Relaxed structures from a DFT study of InCl3 adsorbed on fluorinated monoclinic HfO2(-111), with 18.3 F per nm²

They can include metastable forms and reference structures, such as a clean host or a free molecule. Learned potentials proposed many of the starting structures, and made any amorphous part.

A slab (Cl3F48Hf36InO48), relaxed in r2SCAN+rVV10 with the first 48 atoms held:
136
Lattice="11.8704 0 0 -4.9449 11.0328 0 0 0 32" pbc="T T F"
F 9.338 1.95 5.002
F 3.736 5.632 5
F -1.868 9.308 5
F 0.893 5.012 5.549
F 6.496 1.331 5.55
F 7.156 8.689 5.55
F 2.478 2.905 5.79
F 8.741 6.584 5.793
F 3.136 10.257 5.793
F -0.059 2.375 5.91
F 6.208 6.051 5.912
F 0.603 9.726 5.913
F 7.902 3.656 6.112
F 2.297 7.333 6.113
F -3.308 11.009 6.113
F 10.588 0.273 6.436
F 4.982 3.952 6.436
F -0.624 7.63 6.437
O 4.238 0.622 6.831
Hf 9.644 2.478 6.787
O -1.368 4.301 6.831
Hf 4.039 6.155 6.787
O 4.898 7.978 6.832
Hf -1.566 9.832 6.787
Hf 6.326 0.195 7.047
Hf 0.721 3.875 7.045
Hf 6.986 7.552 7.046
Hf 3.796 2.488 7.232
Hf -1.809 6.166 7.234
Hf 4.457 9.844 7.234
F 8.348 0.873 7.5
F 2.743 4.551 7.499
F -2.862 8.229 7.502
Hf 0.484 0.349 7.714
Hf 6.749 4.027 7.713
Hf 1.143 7.705 7.713
F 1.806 2.053 7.871
O 5.873 2.157 7.941
F 8.072 5.729 7.873
O 0.267 5.835 7.941
F 2.467 9.407 7.875
O 6.533 9.512 7.942
O -0.677 2.062 8.205
O 5.588 5.74 8.205
O -0.017 9.419 8.206
O 8.494 3.226 8.455
O 2.889 6.904 8.455
O -2.716 10.583 8.455
O 3.812 2.903 9.173
O -1.793 6.596 9.166
O 4.474 10.269 9.192
O 6.618 0.214 9.52
O 1.001 3.874 9.48
O 7.255 7.567 9.497
O 0.208 0.252 9.823
O 6.485 3.927 9.815
O 0.871 7.608 9.817
Hf 5.49 1.981 10.107
Hf -0.095 5.649 10.087
O -1.398 4.103 10.248
Hf 6.145 9.344 10.154
O 4.204 0.423 10.261
Hf -0.282 2.315 10.297
Hf 5.972 5.995 10.283
O 4.864 7.771 10.28
Hf 0.374 9.685 10.297
O 9.633 1.694 10.541
Hf 8.545 3.489 10.48
O 4.022 5.355 10.502
Hf 2.92 7.128 10.505
O -1.566 9.042 10.54
Hf -2.681 10.818 10.511
Hf 2.762 3.796 10.732
Hf -2.86 7.493 10.709
Hf 8.401 0.104 10.76
O 1.775 1.834 10.984
O 8.029 5.535 10.977
O 2.419 9.201 10.989
O 1.627 5.561 11.335
O -3.951 9.268 11.344
O 7.258 1.917 11.366
O -1.181 6.526 11.63
O 4.468 2.882 11.656
O 5.075 10.187 11.731
O -0.228 2.627 12.328
O 5.989 6.199 12.339
O 0.409 9.999 12.356
O 2.648 0.029 12.636
O 8.852 3.709 12.594
O 3.246 7.316 12.57
O -3.228 7.3 12.847
O 2.368 3.61 12.861
F 0.788 7.452 12.918
O 3.014 10.965 12.925
F 0.166 0.069 12.98
Hf 2.162 9.09 13.042
Hf 1.473 1.768 13.064
Hf 7.737 5.458 13.069
F 6.422 3.704 13.188
F -0.124 4.92 13.312
F 5.486 1.327 13.437
F 6.244 8.541 13.373
Hf 7.687 1.952 13.49
Hf -1.176 6.957 13.572
O 9.691 1.521 13.724
Hf 4.382 3.299 13.676
Hf 1.918 5.617 13.713
Hf -3.619 9.262 13.772
Hf 5.155 10.633 13.831
O 3.972 5.199 13.931
O -1.497 8.857 13.877
Hf 4.854 6.984 14.029
Hf -0.716 10.694 14.039
Hf -1.386 3.346 14.065
F 3.959 8.99 14.183
F 3.196 1.763 14.39
F -2.361 5.465 14.355
F 0.31 2.104 14.683
F 6.635 5.885 14.687
F 1.083 9.602 14.678
F 8.422 3.3 14.898
F 2.649 7.1 14.877
F 0.143 6.57 15.01
F -2.713 10.656 14.989
F 6.706 10.143 15.052
F 7.139 1.125 15.194
F 1.749 4.449 15.203
F -3.607 8.051 15.241
F 5.26 3.152 15.364
F 4.273 10.862 15.644
F -1.043 3.83 15.848
F 5.135 7.486 15.825
Cl 4.672 0.164 16.46
In 7.335 0.001 17.014
Cl 2.421 8.798 17.504
Cl 7.851 1.819 18.306

A slab (Cl3F48Hf36InO48), relaxed in r2SCAN+rVV10 with the first 48 atoms held:
136
Lattice="11.8704 0 0 -4.9449 11.0328 0 0 0 32" pbc="T T F"
F 9.338 1.95 5.002
F 3.736 5.632 5
F -1.868 9.308 5
F 0.893 5.012 5.549
F 6.496 1.331 5.55
F 7.156 8.689 5.55
F 2.478 2.905 5.79
F 8.741 6.584 5.793
F 3.136 10.257 5.793
F -0.059 2.375 5.91
F 6.208 6.051 5.912
F 0.603 9.726 5.913
F 7.902 3.656 6.112
F 2.297 7.333 6.113
F -3.308 11.009 6.113
F 10.588 0.273 6.436
F 4.982 3.952 6.436
F -0.624 7.63 6.437
O 4.238 0.622 6.831
Hf 9.644 2.478 6.787
O -1.368 4.301 6.831
Hf 4.039 6.155 6.787
O 4.898 7.978 6.832
Hf -1.566 9.832 6.787
Hf 6.326 0.195 7.047
Hf 0.721 3.875 7.045
Hf 6.986 7.552 7.046
Hf 3.796 2.488 7.232
Hf -1.809 6.166 7.234
Hf 4.457 9.844 7.234
F 8.348 0.873 7.5
F 2.743 4.551 7.499
F -2.862 8.229 7.502
Hf 0.484 0.349 7.714
Hf 6.749 4.027 7.713
Hf 1.143 7.705 7.713
F 1.806 2.053 7.871
O 5.873 2.157 7.941
F 8.072 5.729 7.873
O 0.267 5.835 7.941
F 2.467 9.407 7.875
O 6.533 9.512 7.942
O -0.677 2.062 8.205
O 5.588 5.74 8.205
O -0.017 9.419 8.206
O 8.494 3.226 8.455
O 2.889 6.904 8.455
O -2.716 10.583 8.455
O 3.813 2.909 9.167
O -1.794 6.594 9.166
O 4.473 10.268 9.19
O 6.614 0.205 9.505
O 0.994 3.874 9.466
O 7.255 7.569 9.487
O 0.21 0.251 9.821
O 6.478 3.923 9.814
O 0.872 7.611 9.812
Hf 5.504 1.972 10.094
Hf -0.099 5.645 10.081
Hf 6.151 9.34 10.126
O -1.399 4.098 10.244
O 4.21 0.422 10.266
Hf -0.292 2.313 10.292
Hf 5.972 5.992 10.283
O 4.868 7.776 10.287
Hf 0.375 9.673 10.3
O 9.632 1.687 10.539
Hf 8.533 3.475 10.506
O 4.027 5.36 10.517
Hf 2.918 7.137 10.504
O -1.573 9.043 10.539
Hf -2.677 10.828 10.514
Hf 2.74 3.809 10.708
Hf -2.861 7.486 10.705
Hf 8.368 0.122 10.76
O 1.763 1.854 10.983
O 8.008 5.534 10.982
O 2.435 9.193 10.995
O 1.634 5.574 11.31
O -3.956 9.264 11.344
O 7.253 1.901 11.363
O 4.43 2.874 11.627
O -1.166 6.529 11.626
O 5.087 10.215 11.715
O -0.253 2.596 12.338
O 5.98 6.219 12.348
O 0.423 9.946 12.346
O 2.628 0.045 12.618
O 8.928 3.767 12.583
O 3.286 7.33 12.603
O -3.223 7.279 12.822
F 0.151 0.089 12.94
O 2.364 3.639 12.851
F 6.43 3.734 12.945
F 0.832 7.411 12.92
O 3.026 10.959 12.911
Hf 1.483 1.775 13.073
Hf 7.757 5.439 13.087
Hf 2.149 9.11 13.072
F 5.452 1.263 13.309
F -0.098 4.905 13.32
F 6.207 8.53 13.298
Hf 4.42 3.284 13.58
Hf -1.151 6.948 13.564
Hf 7.519 1.917 13.689
Hf -3.629 9.249 13.715
Hf 5.142 10.657 13.71
Hf 1.929 5.596 13.768
O 9.597 1.511 13.872
O -1.536 8.826 13.883
Hf -1.413 3.324 14.02
O 4.016 5.164 13.97
Hf 4.863 6.973 13.967
Hf -0.733 10.67 14.061
F 3.971 9.048 14.257
F 3.214 1.83 14.383
F -2.353 5.502 14.382
F 0.311 2.101 14.679
F 6.587 5.838 14.69
F 1.018 9.473 14.69
F 8.294 3.4 14.866
F 2.77 7.048 14.947
F -2.775 10.665 14.939
F 0.208 6.553 14.999
F 6.679 10.096 14.959
F 5.678 2.97 15.053
F 7.163 0.869 15.201
F 1.772 4.429 15.248
F 8.163 8.023 15.179
F 4.553 0.169 15.833
F -1.109 3.808 15.816
F 5.292 7.627 15.817
Cl 4.488 10.908 16.437
In 5.337 8.938 17.569
Cl 7.53 9.121 18.211
Cl 3.629 7.881 18.686

A slab (Cl3F48Hf36InO48), relaxed in r2SCAN+rVV10 with the first 48 atoms held:
136
Lattice="11.8704 0 0 -4.9449 11.0328 0 0 0 32" pbc="T T F"
F 9.338 1.95 5.002
F 3.736 5.632 5
F -1.868 9.308 5
F 0.893 5.012 5.549
F 6.496 1.331 5.55
F 7.156 8.689 5.55
F 2.478 2.905 5.79
F 8.741 6.584 5.793
F 3.136 10.257 5.793
F -0.059 2.375 5.91
F 6.208 6.051 5.912
F 0.603 9.726 5.913
F 7.902 3.656 6.112
F 2.297 7.333 6.113
F -3.308 11.009 6.113
F 10.588 0.273 6.436
F 4.982 3.952 6.436
F -0.624 7.63 6.437
O 4.238 0.622 6.831
Hf 9.644 2.478 6.787
O -1.368 4.301 6.831
Hf 4.039 6.155 6.787
O 4.898 7.978 6.832
Hf -1.566 9.832 6.787
Hf 6.326 0.195 7.047
Hf 0.721 3.875 7.045
Hf 6.986 7.552 7.046
Hf 3.796 2.488 7.232
Hf -1.809 6.166 7.234
Hf 4.457 9.844 7.234
F 8.348 0.873 7.5
F 2.743 4.551 7.499
F -2.862 8.229 7.502
Hf 0.484 0.349 7.714
Hf 6.749 4.027 7.713
Hf 1.143 7.705 7.713
F 1.806 2.053 7.871
O 5.873 2.157 7.941
F 8.072 5.729 7.873
O 0.267 5.835 7.941
F 2.467 9.407 7.875
O 6.533 9.512 7.942
O -0.677 2.062 8.205
O 5.588 5.74 8.205
O -0.017 9.419 8.206
O 8.494 3.226 8.455
O 2.889 6.904 8.455
O -2.716 10.583 8.455
O 3.81 2.904 9.172
O -1.791 6.596 9.165
O 4.474 10.268 9.193
O 6.617 0.215 9.52
O 0.998 3.875 9.479
O 7.257 7.564 9.491
O 0.207 0.251 9.822
O 6.485 3.926 9.815
O 0.872 7.61 9.817
Hf 5.484 1.985 10.111
Hf -0.094 5.648 10.086
Hf 6.153 9.337 10.14
O -1.401 4.101 10.249
O 4.203 0.425 10.273
Hf -0.285 2.315 10.297
Hf 5.971 5.992 10.283
O 4.869 7.772 10.281
Hf 0.377 9.683 10.301
O 9.63 1.687 10.543
Hf 8.544 3.484 10.482
O 4.022 5.36 10.496
Hf 2.92 7.132 10.505
O -1.564 9.043 10.542
Hf -2.682 10.819 10.513
Hf 2.761 3.805 10.732
Hf -2.856 7.49 10.707
Hf 8.388 0.102 10.755
O 1.772 1.841 10.982
O 8.031 5.531 10.977
O 2.428 9.199 10.991
O 1.629 5.567 11.331
O -3.95 9.262 11.335
O 7.254 1.914 11.369
O -1.18 6.52 11.628
O 4.463 2.904 11.652
O 5.081 10.185 11.73
O -0.245 2.624 12.33
O 5.986 6.186 12.338
O 0.432 9.997 12.35
O 2.619 0.025 12.642
O 8.846 3.696 12.601
O 3.261 7.323 12.57
O -3.227 7.294 12.84
F 0.158 0.081 12.933
O 2.36 3.621 12.861
F 0.79 7.446 12.91
O 3.026 10.96 12.93
Hf 1.468 1.777 13.058
Hf 7.736 5.454 13.067
Hf 2.165 9.08 13.056
F 6.418 3.702 13.216
F -0.125 4.911 13.315
F 5.464 1.34 13.384
F 6.257 8.536 13.367
Hf 7.673 1.941 13.5
Hf -1.177 6.95 13.57
Hf 4.368 3.306 13.681
Hf 1.909 5.625 13.733
O 9.683 1.498 13.765
O -1.479 8.85 13.842
Hf -3.588 9.265 13.758
Hf 5.177 10.627 13.773
O 3.963 5.21 13.953
Hf 4.861 6.987 14.027
Hf -0.705 10.704 14.035
Hf -1.392 3.337 14.076
F 3.981 9.013 14.19
F 3.177 1.768 14.384
F -2.366 5.457 14.355
F 0.307 2.098 14.682
F 6.642 5.898 14.686
F 1.085 9.589 14.684
F 8.427 3.28 14.911
F 2.623 7.151 14.864
F 0.151 6.559 15.004
F 6.748 10.166 15
F -2.652 10.615 15.018
F 7.055 1.133 15.177
F 1.752 4.453 15.217
F -3.584 8.052 15.227
F 5.22 3.13 15.375
F -1.031 3.845 15.847
F 5.109 7.466 15.832
F 4.73 0.208 15.869
Cl 4.34 10.84 16.298
In 6.814 0.061 17.069
Cl 1.388 8.924 17.671
Cl 6.691 1.95 18.358

A slab (F48Hf36O48), relaxed in r2SCAN+rVV10 with the first 48 atoms held:
132
Lattice="11.8704 0 0 -4.9449 11.0328 0 0 0 28" pbc="T T F"
F 9.338 1.95 5.002
F 3.736 5.632 5
F -1.868 9.308 5
F 6.496 1.331 5.55
F 0.893 5.012 5.549
F 7.156 8.689 5.55
F 2.478 2.905 5.79
F 8.741 6.584 5.793
F 3.136 10.257 5.793
F -0.059 2.375 5.91
F 6.208 6.051 5.912
F 0.603 9.726 5.913
F 7.902 3.656 6.112
F 2.297 7.333 6.113
F -3.308 11.009 6.113
F 10.588 0.273 6.436
F 4.982 3.952 6.436
F -0.624 7.63 6.437
O 4.238 0.622 6.831
Hf 9.644 2.478 6.787
O -1.368 4.301 6.831
Hf 4.039 6.155 6.787
O 4.898 7.978 6.832
Hf -1.566 9.832 6.787
Hf 6.326 0.195 7.047
Hf 0.721 3.875 7.045
Hf 6.986 7.552 7.046
Hf 3.796 2.488 7.232
Hf -1.809 6.166 7.234
Hf 4.457 9.844 7.234
F 8.348 0.873 7.5
F 2.743 4.551 7.499
F -2.862 8.229 7.502
Hf 0.484 0.349 7.714
Hf 6.749 4.027 7.713
Hf 1.143 7.705 7.713
F 1.806 2.053 7.871
O 5.873 2.157 7.941
F 8.072 5.729 7.873
O 0.267 5.835 7.941
F 2.467 9.407 7.875
O 6.533 9.512 7.942
O -0.677 2.062 8.205
O 5.588 5.74 8.205
O -0.017 9.419 8.206
O 8.494 3.226 8.455
O 2.889 6.904 8.455
O -2.716 10.583 8.455
O 3.814 2.918 9.181
O -1.776 6.604 9.167
O 4.476 10.284 9.188
O 6.616 0.199 9.518
O 1.004 3.886 9.506
O 7.287 7.588 9.516
O 0.223 0.256 9.786
O 6.471 3.921 9.816
O 0.878 7.618 9.817
Hf 5.497 1.987 10.13
Hf -0.123 5.642 10.127
Hf 6.155 9.34 10.126
O -1.427 4.082 10.166
O 4.865 7.762 10.184
O 4.193 0.439 10.285
Hf -0.301 2.319 10.345
Hf 5.98 6.003 10.265
Hf 0.39 9.678 10.279
Hf 8.533 3.47 10.493
Hf 2.931 7.158 10.493
O -1.567 9.077 10.506
Hf -2.696 10.86 10.482
O 9.643 1.666 10.623
O 4.037 5.367 10.554
Hf 2.759 3.803 10.735
Hf -2.811 7.487 10.708
Hf 8.378 0.072 10.779
O 8.019 5.521 10.945
O 1.764 1.884 11.009
O 2.434 9.179 11.057
O 7.242 1.905 11.384
O 1.642 5.597 11.354
O -3.938 9.32 11.399
O 4.452 2.865 11.69
O -1.202 6.464 11.668
O 5.052 10.019 11.688
F -0.152 0.611 12.305
O -0.179 3.028 12.334
O 6.041 6.345 12.311
O 0.584 10.195 12.285
O 8.855 3.743 12.58
O 3.292 7.338 12.587
O 2.506 0.077 12.661
O -3.263 7.318 12.779
O 2.39 3.676 12.92
F 0.754 7.535 12.907
Hf 7.756 5.476 13.031
O 3.146 11.001 12.955
Hf 1.358 1.867 13.09
F 6.396 3.788 13.228
Hf 2.192 9.114 13.175
O -1.376 8.984 13.255
F 5.541 1.448 13.531
Hf 7.712 1.973 13.606
F -0.054 5.223 13.632
Hf 2.035 5.762 13.58
Hf -3.362 9.322 13.575
Hf 4.363 3.388 13.7
Hf -1.234 7.081 13.703
F 6.451 8.755 13.731
Hf 5.289 10.786 13.66
O 9.746 1.653 13.836
Hf -0.653 10.804 13.776
O 4.049 5.329 13.92
Hf 4.971 7.108 13.974
Hf -1.398 3.517 14.087
F 4.081 9.076 14.127
F 3.201 1.736 14.336
F -2.413 5.495 14.332
F -4.417 10.934 14.36
F 0.356 2.433 14.722
F 6.739 6.1 14.669
F 2.313 7.503 14.73
F 0.916 9.827 14.712
F 8.338 3.444 14.899
F -2.879 7.996 15.022
F -2.073 10.376 15.137
F 7.312 1.081 15.234
F 1.852 4.86 15.247
F -0.24 7.187 15.317
F 5.119 3.155 15.434
F 5.249 10.618 15.549
F 4.875 7.291 15.844
F -1.155 3.954 15.903
